Relaxed crystal structures

SbO2 (C2/c), relaxed in PBE:
{"group": "C2/c", "cell": {"a": 12.231, "b": 4.925, "c": 5.531, "beta": 103.29}, "sites": [["Sb", "4c", 0.25, 0.25, 0], ["Sb", "4e", 0, 0.2122, 0.25], ["O", "8f", 0.0942, 0.085, 0.9656], ["O", "8f", 0.1886, 0.4656, 0.6908]]}

Sb2O3 (Fd-3m), relaxed in PBE:
{"group": "Fd-3m", "origin": 1, "cell": {"a": 11.571}, "sites": [["Sb", "32e", 0.8886, 0.8886, 0.8886], ["O", "48f", 0.184, 0, 0]]}

SbAsO3 (P21/c), relaxed in PBE:
{"group": "P2_1/n", "cell": {"a": 5.704, "b": 13.905, "c": 4.686, "beta": 95.55}, "sites": [["As", "4e", 0.2559, 0.1019, 0.0312], ["Sb", "4e", 0.3467, 0.3486, -0.0011], ["O", "4e", 0.4342, 0.2096, 0.066], ["O", "4e", 0.6698, 0.3973, 0.1504], ["O", "4e", 0.9671, 0.1451, 0.1062]]}

SbAsO3 (P213), relaxed in PBE:
{"group": "P2_13", "cell": {"a": 7.981}, "sites": [["As", "4a", -0.0059, -0.0059, -0.0059], ["Sb", "4a", 0.6919, 0.6919, 0.6919], ["O", "12b", -0.0488, 0.2166, 0.0072]]}

SbBO3 (P213), relaxed in PBE:
{"group": "P2_13", "cell": {"a": 8.02}, "sites": [["B", "4a", 0.0983, 0.0983, 0.0983], ["Sb", "4a", 0.6806, 0.6806, 0.6806], ["O", "12b", 0.0125, 0.2379, 0.0451]]}

SbBO3 (R3), relaxed in PBE:
{"group": "R3", "cell": {"a": 14.736, "c": 8.197}, "sites": [["Sb", "9b", 0.3176, 0.2371, 0], ["B", "9b", 0.0849, 0.1025, 0.0163], ["O", "9b", 0.3677, 0.3717, 0.1146], ["O", "9b", 0.1661, 0.2022, 0.0106], ["O", "9b", 0.1018, 0.0173, 0.0175]]}

AgSbO3 (Fd-3m), relaxed in PBE:
{"group": "Fd-3m", "origin": 2, "cell": {"a": 10.43}, "sites": [["Sb", "16c", 0, 0, 0], ["Ag", "16d", 0.5, 0.5, 0.5], ["O", "48f", 0.3255, 0.125, 0.125]]}

SbBO3 (I41), relaxed in PBE:
{"group": "I4_1", "cell": {"a": 9.297, "c": 18.455}, "sites": [["Sb", "8b", 0.0378, 0.1957, 0], ["B", "8b", -0.1048, 0.1002, -0.1427], ["O", "8b", -0.0926, 0.1922, -0.0852], ["O", "8b", -0.1121, 0.2743, 0.0649], ["O", "4a", 0, 0, 0.0338], ["O", "4a", 0, 0, -0.1615]]}

VSb2O5 (C2/c), relaxed in PBE:
{"group": "C2/c", "cell": {"a": 19.114, "b": 5.153, "c": 5.724, "beta": 102.54}, "sites": [["Sb", "8f", 0.161, 0.2119, 0.1171], ["V", "4e", 0, 0.1069, 0.25], ["O", "4e", 0, 0.4176, 0.25], ["O", "8f", 0.0681, 0.011, 0.0407], ["O", "8f", 0.2051, 0.0469, 0.8684]]}

Ge3Sb4O12 (R3), relaxed in PBE:
{"group": "R3", "cell": {"a": 16.21, "c": 7.443}, "sites": [["Sb", "9b", 0.3259, 0.2386, 0], ["Sb", "3a", 0, 0, 0.5438], ["Ge", "9b", 0.1023, 0.1127, 0.1691], ["O", "9b", 0.3921, 0.3708, 0.0891], ["O", "9b", 0.1953, 0.2146, 0.0723], ["O", "9b", 0.1079, 0.0096, 0.0954], ["O", "9b", 0.1004, 0.1121, 0.4101]]}

SbBO3 (C2), relaxed in PBE:
{"group": "C2", "cell": {"a": 8.503, "b": 12.952, "c": 7.261, "beta": 106.73}, "sites": [["Sb", "4c", 0.2305, 0, 0.0377], ["Sb", "4c", 0.2627, 0.2779, -0.5785], ["B", "4c", 0.2714, 0.2907, -0.1617], ["B", "4c", 0.2374, 0.1101, -0.3011], ["O", "4c", 0.2658, 0.1838, -0.1514], ["O", "4c", 0.2929, 0.3455, 0.0054], ["O", "4c", 0.2244, 0.0101, -0.244], ["O", "4c", 0.2508, 0.344, -0.3316], ["O", "4c", 0.2237, 0.1354, -0.4874], ["O", "2a", 0, 0.0366, 0], ["O", "2b", 0.5, 0.2593, 0.5]]}
